Relaxed structures from a DFT study of these cases:
- an O vacancy near the interface of amorphous HfO2 on amorphous InGaZnO4
- an O vacancy with added H near the interface of amorphous HfO2 on amorphous InGaZnO4

They can include metastable forms and reference structures, such as a clean host or a free molecule. Learned potentials proposed many of the starting structures, and made any amorphous part.

A periodic cell (Ga20HHf40In20O159Zn20, charge +3), relaxed in r2SCAN:
260
Lattice="11 0 0 0 11 0 0 0 26.3517" pbc="T T T"
O 7.937 1.025 0.06
O 6.101 8.382 0.106
In 1.757 9.29 0.283
O 4.429 5.684 0.431
O 5.208 0.074 0.465
Ga 0.908 4.318 0.721
O 3.489 8.251 0.659
O 10.379 5.548 0.822
In 9.573 2.151 0.926
Zn 5.237 2.015 1.007
O 0.252 7.92 1.134
O 7.66 9.782 1.536
Zn 6.995 7.496 1.62
O 7.2 5.435 1.694
In 4.863 9.575 1.84
In 1.895 1.038 1.922
In 9.718 9.532 1.878
O 0.755 10.28 1.87
O 0.76 2.833 1.986
O 1.861 5.363 1.992
Zn 7.284 0.601 2.08
O 3.666 2.164 2.203
Ga 9.027 5.511 2.202
In 3.667 6.588 2.184
O 8.811 7.456 2.302
O 6.63 2.433 2.353
Ga 0.703 6.777 2.526
O 9.24 3.669 2.633
O 9.256 0.874 2.674
O 5.364 7.754 2.789
O 3.211 10.456 2.841
Zn 2.979 3.776 2.938
Zn 6.191 4.225 2.901
O 2.037 7.845 3.142
O 5.858 10.871 3.412
O 4.517 4.924 3.494
O 10.47 5.933 3.633
Ga 1.63 9.629 3.598
Zn 4.241 0.948 3.72
Zn 8.152 2.475 3.847
In 0.108 3.846 3.787
O 10.327 9.296 3.953
O 1.209 0.65 4.093
O 7.623 6.017 4.524
In 9.097 7.612 4.52
In 10.175 0.393 4.601
O 1.991 4.007 4.607
In 5.752 7.198 4.762
Ga 6.825 10.393 4.875
O 6.774 3.279 5.036
O 3.645 6.851 5.033
O 7.261 8.66 5.02
O 10.159 2.69 5.206
O 8.159 0.69 5.261
O 3.723 1.763 5.386
O 2.034 9.479 5.462
In 3.616 4.836 5.593
Ga 7.234 4.839 5.871
Zn 5.419 2.189 6.034
In 1.983 0.696 6.081
Ga 2.961 8.064 6.18
O 5.963 0.119 6.363
O 5.604 5.6 6.358
O 9.877 7.579 6.489
O 10.931 10.82 6.52
O 4.711 8.535 6.765
Zn 0.332 8.882 6.75
Ga 10.569 3.156 6.94
Ga 7.71 1.027 7.096
O 8.29 4.962 7.378
O 0.013 4.854 7.489
O 1.762 7.555 7.475
Ga 4.823 10.211 7.495
O 0.933 2.015 7.616
O 3.187 4.554 7.63
Ga 9.693 6.181 7.619
O 6.401 2.285 7.714
Zn 5.535 7.014 7.71
O 3.102 10.848 7.723
O 9.143 2.249 7.78
Zn 1.675 5.72 8.101
O 8.426 10.709 8.178
In 10.368 0.529 8.465
O 7.164 7.315 8.707
In 7.687 3.556 8.873
O 0.498 9.696 8.891
Zn 2.03 2.461 9.079
O 5.692 10.46 9.089
Ga 2.293 10.124 9.239
Ga 4.165 4.629 9.264
O 4.466 6.533 9.26
In 7.504 9.24 9.266
Zn 5.499 1.482 9.436
O 10.117 6.799 9.379
O 3.898 2.769 9.565
O 3.558 9.004 9.943
O 6.03 4.533 10.034
O 2.349 5.55 10.148
Ga 10.779 8.46 10.074
O 2.087 0.625 10.274
O 7.188 2.037 10.286
O 10.079 1.089 10.526
O 8.95 4.096 10.454
In 6.248 6.644 10.535
Ga 3.088 7.269 10.514
O 9.154 9.142 10.656
O 1.256 3.046 10.837
Ga 9.465 5.816 10.812
O 1.3 8.02 11.033
Ga 4.859 9.954 11.009
O 6.397 8.816 11.138
O 5.049 0.77 11.299
In 8.2 0.65 11.39
In 3.378 1.935 11.529
Zn 0.741 0.481 11.649
In 10.29 2.976 11.613
Ga 1.714 4.651 11.697
O 8.022 6.48 11.734
Zn 6.762 3.354 11.775
O 10.826 5.2 11.899
O 4.489 6.792 11.909
O 3.424 3.963 12.168
O 0.119 9.959 12.547
In 8.419 8.473 12.612
O 4.054 9.51 12.64
O 7.724 2.087 12.95
Ga 4.443 5.247 12.902
Ga 0.929 8.348 12.892
O 8.068 10.5 13.065
O 2.493 1.077 13.198
O 10.735 1.699 13.195
O 6.106 4.518 13.228
O 1.851 6.633 13.249
O 10.255 7.525 13.315
Zn 5.317 8.255 13.253
O 1.07 3.999 13.61
Zn 7.396 5.895 13.804
Zn 10.173 10.833 13.912
Hf 10.998 5.728 13.976
O 6.998 7.76 14.016
Zn 3.168 10.392 14.038
Hf 1.423 2.222 14.453
O 9.12 5.21 14.542
Hf 7.392 0.97 14.618
O 1.729 8.86 14.605
O 3.933 5.438 14.679
Hf 2.765 7.117 15.087
O 4.505 8.097 15.092
O 0.617 0.369 15.405
O 5.707 2.07 15.365
O 8.958 10.949 15.429
O 3.047 2.883 15.592
Hf 4.91 3.917 15.622
O 6.145 10.545 15.567
O 8.498 2.385 15.72
O 1.081 6.008 15.707
O 3.149 10.777 15.926
O 6.601 5.083 16.076
Hf 8.439 4.271 16.209
O 0.539 2.748 16.285
Hf 5.886 8.667 16.4
Hf 10.075 1.206 16.563
H 10.931 4.066 16.639
Hf 1.323 9.806 16.611
Hf 4.805 0.644 16.755
O 7.617 7.863 16.937
O 2.4 7.857 17.028
O 10.348 4.714 17.141
O 10.698 8.208 17.087
Hf 2.248 3.171 17.549
O 4.447 3.985 17.515
Hf 0.747 6.6 17.64
O 5.091 7.328 17.799
O 10.533 10.655 17.789
O 4.986 9.873 17.892
O 8.072 4.548 18.121
O 6.066 1.4 18.175
O 3.547 1.718 18.165
Hf 9.013 8.734 18.187
O 9.449 2.054 18.283
Hf 6.737 6.132 18.258
O 2.2 10.18 18.321
O 1.95 5 18.442
O 8.05 10.425 18.702
O 1.182 2.142 18.872
Hf 3.575 8.477 18.887
Hf 5.228 3.084 19.255
Hf 9.948 3.844 19.261
O 10.618 5.972 19.302
O 8.103 7.176 19.283
O 1.677 7.609 19.49
Hf 9.766 0.498 19.63
Hf 2.583 0.731 19.745
O 5.781 5.153 19.67
Hf 6.549 0.376 19.951
O 10.045 8.729 19.956
O 6.931 2.471 20.279
O 4.645 1.271 20.414
Hf 1.482 5.686 20.428
O 8.713 4.712 20.501
O 4.311 7.518 20.529
O 3.181 9.848 20.499
O 0.558 0.066 20.573
O 9.786 2.252 20.73
O 4.052 3.769 20.756
O 0.477 4.044 20.783
Hf 9.321 6.614 20.936
O 8.302 0.21 21.047
Hf 0.741 9.052 21.067
O 6.118 9.899 21.404
O 2.316 1.874 21.461
Hf 4.71 5.68 21.57
O 0.25 6.934 21.716
Hf 7.676 3.545 21.831
Hf 0.443 2.246 21.918
O 8.03 7.772 21.905
O 2.624 5.921 22.01
O 6.556 5.178 22.236
Hf 4.26 9.17 22.213
Hf 4.17 2.293 22.361
Hf 7.997 9.72 22.436
O 2.153 8.649 22.51
O 10.206 9.472 22.546
O 4.117 0.156 22.82
O 8.969 5.483 22.825
O 6.229 2.422 22.893
O 5.139 7.339 23.009
O 4.204 4.247 23.2
O 8.802 2.815 23.34
O 0.633 0.791 23.454
O 0.491 3.387 23.543
Hf 1.6 6.961 23.491
Hf 7.286 6.67 23.556
O 8.588 0.005 24.03
O 7.266 8.714 24.108
O 3.318 2.054 24.303
Hf 9.741 4.39 24.412
Hf 10.472 10.383 24.409
O 4.009 9.2 24.464
O 6.174 0.279 24.575
Hf 7.324 1.992 24.635
O 0.141 6.005 24.567
O 3.011 6.307 24.701
Hf 4.17 0.171 24.869
O 5.927 5.811 24.869
O 0.693 8.591 24.884
Hf 1.256 2.012 25.02
Hf 4.035 4.33 25.177
O 8.552 6.319 25.203
Hf 4.641 7.402 25.329
O 5.607 3.045 25.73
O 8.264 3.605 25.657
Hf 7.328 9.993 25.794
O 10.85 0.743 25.932
O 10.79 3.276 25.928
Hf 10.205 7.242 25.867
O 9.352 9.2 25.912
O 2.299 3.663 26.008
O 2.425 0.335 26.11
Zn 6.852 4.806 26.269

A periodic cell (Ga20HHf40In20O159Zn20, charge +3), relaxed in r2SCAN:
260
Lattice="11 0 0 0 11 0 0 0 26.3517" pbc="T T T"
O 8.012 1.071 0.055
O 6.142 8.429 0.122
In 1.768 9.31 0.333
O 5.221 0.137 0.525
O 4.448 5.772 0.472
Ga 0.868 4.333 0.73
O 3.518 8.306 0.711
O 10.356 5.569 0.814
In 9.657 2.104 0.983
Zn 5.235 2.073 1.066
O 0.235 7.937 1.136
O 7.685 9.829 1.526
O 7.211 5.437 1.624
Zn 6.98 7.481 1.621
In 9.722 9.54 1.897
In 4.882 9.624 1.889
O 0.755 10.301 1.898
In 1.908 1.057 1.97
O 0.725 2.834 1.988
O 1.844 5.384 1.987
Zn 7.295 0.645 2.071
Ga 9.016 5.517 2.201
In 3.649 6.638 2.233
O 3.656 2.196 2.259
O 8.791 7.468 2.307
O 6.631 2.46 2.418
Ga 0.683 6.795 2.528
O 9.227 3.677 2.639
O 9.265 0.856 2.694
O 5.375 7.783 2.8
Zn 6.186 4.279 2.867
O 3.21 10.477 2.89
Zn 2.975 3.822 2.951
O 2.014 7.867 3.146
O 5.865 10.903 3.428
O 4.518 4.968 3.499
O 10.451 5.946 3.628
Ga 1.61 9.651 3.623
Zn 4.247 0.976 3.765
In 0.09 3.863 3.802
Zn 8.126 2.517 3.9
O 10.329 9.302 3.964
O 1.183 0.69 4.108
O 7.592 6.026 4.506
In 9.075 7.626 4.516
In 10.148 0.406 4.616
O 1.975 4.063 4.604
In 5.741 7.237 4.778
Ga 6.811 10.422 4.906
O 3.632 6.905 5.029
O 7.251 8.688 5.032
O 6.745 3.296 5.099
O 10.109 2.722 5.205
O 8.132 0.725 5.276
O 3.692 1.804 5.41
O 2.019 9.52 5.476
In 3.595 4.888 5.603
Ga 7.199 4.875 5.882
In 1.954 0.73 6.093
Zn 5.373 2.234 6.083
Ga 2.947 8.108 6.195
O 5.929 0.154 6.382
O 5.578 5.658 6.367
O 9.855 7.601 6.468
O 10.903 10.838 6.518
O 4.684 8.594 6.787
Zn 0.303 8.903 6.757
Ga 10.505 3.191 6.944
Ga 7.659 1.067 7.113
O 8.24 5.009 7.392
O 10.972 4.889 7.465
O 1.733 7.589 7.465
Ga 4.789 10.265 7.536
O 0.881 2.05 7.593
O 3.147 4.594 7.626
Ga 9.653 6.214 7.605
Zn 5.519 7.074 7.721
O 3.066 10.906 7.748
O 6.344 2.307 7.765
O 9.08 2.288 7.778
Zn 1.626 5.759 8.093
O 8.378 10.726 8.159
In 10.314 0.554 8.442
O 7.124 7.389 8.736
In 7.613 3.603 8.896
O 0.456 9.727 8.879
Zn 2.008 2.527 9.017
O 5.647 10.534 9.137
Ga 4.108 4.687 9.275
O 4.415 6.6 9.252
O 10.072 6.863 9.341
In 7.455 9.315 9.324
Ga 2.237 10.188 9.258
Zn 5.43 1.551 9.496
O 3.84 2.826 9.571
O 5.958 4.59 10.039
O 3.51 9.078 9.962
O 2.298 5.636 10.104
Ga 10.735 8.499 10.066
O 1.982 0.676 10.288
O 7.123 2.12 10.363
O 8.96 4.163 10.366
O 10.024 1.159 10.459
In 6.167 6.7 10.538
Ga 3.036 7.34 10.504
O 9.118 9.162 10.673
O 1.247 3.15 10.763
Ga 9.387 5.891 10.759
O 1.251 8.086 11.043
Ga 4.795 10.039 11.043
O 6.302 8.848 11.168
O 4.906 0.866 11.334
In 8.233 0.826 11.496
In 10.317 3.081 11.524
Zn 0.617 0.505 11.643
In 3.212 2.012 11.554
Ga 1.665 4.766 11.662
O 7.947 6.523 11.714
Zn 6.564 3.347 11.833
O 10.789 5.321 11.801
O 4.405 6.847 11.927
O 3.358 4.05 12.122
In 8.339 8.514 12.606
O 0.05 9.985 12.582
O 3.981 9.611 12.678
Ga 4.326 5.312 12.942
Ga 0.854 8.365 12.903
O 7.877 10.515 12.992
O 10.513 1.666 13.05
O 7.502 2.131 13.084
O 2.269 1.209 13.244
O 5.981 4.562 13.25
O 1.788 6.615 13.201
Zn 5.226 8.312 13.246
O 10.166 7.554 13.312
O 0.915 3.995 13.476
Zn 7.323 5.922 13.708
Hf 10.89 5.736 13.905
Zn 10.082 10.825 13.935
O 6.917 7.775 14.031
Zn 3.013 10.508 14.009
O 9.008 5.094 14.284
Hf 1.097 2.275 14.505
Hf 7.126 0.826 14.596
O 1.646 8.859 14.617
O 3.783 5.341 14.724
Hf 2.67 7.102 15.064
O 4.452 7.96 15.058
O 5.298 1.921 15.289
O 8.78 10.792 15.341
O 0.444 0.477 15.502
O 5.969 10.415 15.512
Hf 4.878 3.863 15.604
O 0.895 6.06 15.641
O 10.37 2.902 15.684
O 2.474 2.99 15.815
Hf 8.494 3.954 15.86
O 3.002 10.791 15.904
O 7.91 2.058 16.007
O 6.616 4.822 16.036
Hf 5.918 8.505 16.314
Hf 9.727 1.088 16.562
H 0.018 3.787 16.678
Hf 1.265 9.827 16.671
Hf 4.686 0.477 16.801
O 7.745 7.872 16.824
O 2.446 7.762 17.038
O 10.802 8.168 17.148
O 4.442 3.858 17.482
O 0.448 4.234 17.471
O 8.86 4.855 17.506
Hf 0.82 6.478 17.638
Hf 2.383 3.348 17.784
O 5.33 7.151 17.763
O 4.923 9.649 17.772
O 10.54 10.598 17.756
Hf 7.088 6.003 17.987
Hf 9.089 8.734 18.131
O 6.066 1.214 18.159
O 3.578 1.653 18.212
O 9.524 1.991 18.346
O 2.256 10.138 18.336
O 2.342 5.284 18.567
O 8.105 10.435 18.63
Hf 3.612 8.273 18.829
O 1.251 2.162 18.955
Hf 5.389 2.944 19.186
O 6.377 4.678 19.16
O 8.303 7.107 19.206
Hf 10.377 3.666 19.269
O 10.802 5.921 19.323
O 1.608 7.778 19.528
Hf 9.916 0.377 19.672
Hf 2.729 0.624 19.773
O 10.04 9.004 19.944
Hf 6.665 0.296 19.954
O 7.071 2.303 20.283
O 8.884 4.536 20.307
O 3.905 6.8 20.268
O 3.569 9.687 20.404
O 4.762 1.188 20.46
Hf 1.737 5.882 20.452
O 0.773 0.011 20.601
O 10.054 2.146 20.746
O 4.372 3.765 20.77
O 0.766 4.083 20.798
Hf 9.406 6.432 20.861
O 8.427 0.134 21.045
Hf 0.726 9.013 21.076
O 6.231 9.83 21.432
O 2.498 1.858 21.459
Hf 7.768 3.552 21.727
O 0.267 6.973 21.718
Hf 4.619 5.607 21.794
Hf 0.645 2.29 21.931
O 8.186 7.701 21.874
O 6.597 5.201 22.082
O 2.559 5.789 22.258
Hf 4.345 9.28 22.296
Hf 4.309 2.271 22.378
Hf 8.114 9.639 22.407
O 2.255 8.659 22.462
O 10.269 9.455 22.604
O 8.989 5.362 22.703
O 4.229 0.188 22.879
O 6.352 2.445 22.902
O 5.158 7.388 22.861
O 8.958 2.76 23.192
O 4.246 4.195 23.288
O 0.726 0.797 23.481
Hf 7.318 6.659 23.478
Hf 1.619 7.022 23.541
O 0.595 3.4 23.586
O 8.638 0.022 24.018
O 7.292 8.701 24.072
O 3.354 2.033 24.339
Hf 9.797 4.364 24.328
Hf 10.543 10.401 24.419
Hf 7.54 1.899 24.504
O 4.06 9.243 24.518
O 6.223 0.308 24.627
O 0.157 6.019 24.557
O 5.924 5.89 24.829
O 3.03 6.393 24.769
O 0.737 8.626 24.915
Hf 4.22 0.219 24.966
Hf 1.304 2.019 25.053
O 8.594 6.33 25.084
Hf 4.015 4.383 25.27
O 8.215 3.638 25.419
Hf 4.668 7.452 25.401
Hf 10.204 7.244 25.848
Hf 7.381 9.999 25.792
O 5.529 3.176 25.874
O 10.758 3.279 25.93
O 9.374 9.206 25.89
O 10.9 0.74 25.954
O 2.291 3.682 26.058
O 2.461 0.352 26.178
Zn 6.846 4.766 26.201

A periodic cell (Ga20HHf40In20O159Zn20, charge +3), relaxed in r2SCAN:
260
Lattice="11 0 0 0 11 0 0 0 26.3517" pbc="T T T"
O 7.965 1.009 0.053
O 6.137 8.364 0.122
In 1.786 9.268 0.315
O 4.446 5.669 0.445
O 5.244 0.044 0.458
Ga 0.919 4.304 0.732
O 3.522 8.235 0.667
O 10.37 5.52 0.776
In 9.578 2.132 0.947
Zn 5.264 1.99 1.009
O 0.269 7.888 1.124
O 7.69 9.782 1.533
Zn 6.996 7.463 1.645
O 7.213 5.412 1.688
In 1.902 1.016 1.949
In 9.733 9.498 1.88
In 4.884 9.562 1.852
O 0.763 10.257 1.878
O 0.79 2.823 1.999
O 1.867 5.365 1.983
Zn 7.307 0.591 2.092
O 3.684 2.135 2.193
Ga 9.042 5.494 2.182
In 3.688 6.572 2.208
O 6.658 2.422 2.343
O 8.823 7.436 2.291
Ga 0.721 6.773 2.537
O 9.256 3.657 2.623
O 9.267 0.872 2.699
O 5.379 7.744 2.812
O 3.221 10.438 2.84
Zn 2.982 3.747 2.916
Zn 6.219 4.207 2.937
O 2.053 7.843 3.134
O 5.869 10.86 3.405
O 4.516 4.892 3.481
O 10.476 5.917 3.615
Ga 1.64 9.617 3.613
Zn 4.25 0.931 3.723
In 0.11 3.83 3.789
Zn 8.18 2.463 3.872
O 10.335 9.269 3.949
O 1.212 0.631 4.098
O 7.601 6.013 4.511
In 9.098 7.586 4.516
In 10.176 0.361 4.615
O 1.993 3.99 4.582
In 5.751 7.214 4.811
Ga 6.826 10.372 4.871
O 6.766 3.284 5.014
O 3.647 6.844 5.006
O 7.279 8.648 5.018
O 10.144 2.679 5.197
O 8.154 0.662 5.273
O 3.73 1.751 5.38
O 2.06 9.473 5.463
In 3.615 4.828 5.556
Ga 7.226 4.841 5.869
Zn 5.433 2.155 6.022
In 1.992 0.678 6.09
Ga 2.956 8.036 6.179
O 5.945 0.057 6.36
O 5.599 5.597 6.382
O 9.888 7.557 6.47
O 10.93 10.796 6.522
O 4.709 8.478 6.792
Zn 0.33 8.864 6.774
Ga 10.575 3.139 6.931
Ga 7.692 0.935 7.114
O 8.354 4.933 7.315
O 1.747 7.529 7.45
O 0.033 4.822 7.518
Ga 4.811 10.164 7.516
O 0.934 1.994 7.595
O 3.167 4.534 7.574
Ga 9.733 6.164 7.607
O 6.411 2.219 7.691
O 3.097 10.825 7.73
O 9.158 2.198 7.762
Zn 5.489 6.969 7.808
Zn 1.681 5.716 8.174
O 8.415 10.643 8.207
In 10.352 0.502 8.477
In 7.751 3.506 8.799
O 7.087 7.27 8.825
O 0.473 9.681 8.884
Ga 4.318 4.537 9.046
Zn 2.001 2.479 9.067
O 5.679 10.438 9.106
O 4.375 6.434 9.333
In 7.455 9.192 9.344
Ga 2.264 10.13 9.251
Zn 5.496 1.476 9.431
O 10.069 6.845 9.368
O 3.876 2.769 9.533
O 6.098 4.518 9.638
O 3.527 8.999 9.931
Ga 10.72 8.496 10.108
O 2.058 5.717 10.158
O 2.041 0.642 10.264
O 7.218 1.998 10.257
O 10.07 1.107 10.542
O 8.855 4.125 10.492
Ga 2.991 7.292 10.539
In 6.175 6.503 10.648
O 9.116 9.227 10.71
O 1.194 3.074 10.802
Ga 9.423 5.854 10.797
Ga 4.809 9.973 11.016
O 1.233 8.163 11.101
O 6.324 8.815 11.221
O 4.986 0.804 11.265
In 8.205 0.631 11.419
In 3.325 1.972 11.519
In 10.247 3.007 11.607
Ga 1.629 4.69 11.645
Zn 0.72 0.486 11.666
Zn 6.81 3.339 11.674
O 8.055 6.61 11.726
O 10.745 5.225 11.916
O 4.293 6.907 11.937
O 3.341 4.008 12.111
O 6.101 4.953 12.404
O 0.06 10.043 12.64
In 8.356 8.506 12.684
O 3.991 9.616 12.659
Ga 4.345 5.303 12.845
O 7.556 2.089 12.968
Ga 0.847 8.414 12.954
O 8.023 10.53 13.119
O 2.35 1.139 13.17
Zn 5.228 8.289 13.211
O 10.566 1.779 13.254
O 1.762 6.686 13.3
O 10.194 7.581 13.386
O 1.014 4.034 13.594
Zn 7.309 5.895 13.72
Hf 10.937 5.755 13.987
Zn 3.071 10.46 14.037
Zn 10.069 10.89 13.972
O 6.894 7.794 14.1
Hf 1.274 2.264 14.456
Hf 7.29 0.99 14.647
O 9.089 5.255 14.559
O 3.882 5.402 14.632
O 1.657 8.876 14.671
O 6.52 4.683 15.129
Hf 2.688 7.098 15.1
O 4.404 8.083 15.055
O 0.522 0.429 15.44
O 5.535 1.992 15.377
O 6.081 10.514 15.545
O 8.859 10.976 15.498
O 2.906 2.905 15.581
Hf 4.761 3.852 15.657
O 8.374 2.401 15.784
O 0.995 5.972 15.773
O 3.058 10.812 15.925
Hf 8.22 4.314 16.119
O 0.422 2.818 16.334
Hf 5.871 8.623 16.273
Hf 9.969 1.262 16.612
Hf 1.267 9.858 16.62
Hf 4.739 0.586 16.789
H 10.646 4.098 16.757
O 7.552 7.869 17.035
O 2.348 7.857 17.054
O 10.653 8.235 17.111
O 10.036 4.681 17.302
Hf 2.188 3.183 17.544
O 4.326 4.002 17.549
O 7.154 4.73 17.704
Hf 0.716 6.652 17.674
O 5.017 7.307 17.731
O 4.96 9.813 17.828
O 10.513 10.696 17.782
O 3.416 1.675 18.137
O 5.985 1.426 18.182
Hf 8.991 8.818 18.182
O 9.418 2.039 18.392
O 2.163 10.186 18.352
O 1.862 4.987 18.463
Hf 6.617 6.395 18.547
O 8.005 10.492 18.696
Hf 3.559 8.505 18.867
O 1.069 2.296 18.963
Hf 5.275 3.172 19.26
Hf 10.288 3.687 19.337
O 10.693 5.981 19.378
O 8.24 7.26 19.376
O 1.679 7.647 19.53
Hf 9.806 0.423 19.698
Hf 2.619 0.726 19.79
O 5.731 5.209 19.834
O 10.065 9.104 19.907
Hf 6.57 0.43 19.96
O 8.722 4.591 20.233
O 6.954 2.494 20.262
O 4.664 1.312 20.407
Hf 1.543 5.732 20.459
O 4.364 7.524 20.491
O 3.316 9.895 20.465
O 0.654 0.122 20.65
O 9.87 2.219 20.824
O 4.056 3.764 20.775
O 0.553 4.086 20.946
Hf 9.367 6.421 20.956
O 8.314 0.228 21.085
Hf 0.718 9.083 21.107
O 6.175 9.873 21.39
O 2.379 1.881 21.496
Hf 4.737 5.663 21.645
O 0.254 6.974 21.725
Hf 7.806 3.524 21.806
Hf 0.518 2.196 22.003
O 2.664 5.965 22.049
O 8.188 7.71 21.959
O 6.633 5.146 22.248
Hf 4.318 9.171 22.194
Hf 4.233 2.294 22.369
Hf 8.039 9.681 22.429
O 2.203 8.677 22.482
O 10.251 9.486 22.57
O 9.049 5.279 22.7
O 4.173 0.149 22.814
O 6.311 2.426 22.863
O 5.199 7.321 22.993
O 4.251 4.24 23.225
O 8.878 2.75 23.363
O 0.699 0.749 23.51
Hf 7.306 6.646 23.544
Hf 1.642 7.004 23.514
O 0.566 3.345 23.617
O 8.607 10.971 24.036
O 7.256 8.701 24.091
O 3.36 2.037 24.319
Hf 9.795 4.342 24.429
O 0.184 5.99 24.535
O 4.052 9.178 24.454
Hf 10.489 10.37 24.45
O 6.197 0.281 24.572
Hf 7.371 1.973 24.618
O 3.043 6.313 24.714
Hf 4.199 0.15 24.867
O 5.963 5.815 24.891
O 0.731 8.581 24.895
Hf 1.306 1.977 25.077
O 8.627 6.27 25.084
Hf 4.051 4.322 25.206
Hf 4.678 7.396 25.349
O 8.284 3.594 25.647
O 5.627 3.045 25.742
Hf 10.238 7.216 25.843
Hf 7.34 9.984 25.794
O 9.362 9.155 25.9
O 10.871 0.71 25.97
O 10.809 3.236 25.956
O 2.325 3.646 26.038
O 2.457 0.306 26.125
Zn 6.842 4.745 26.284
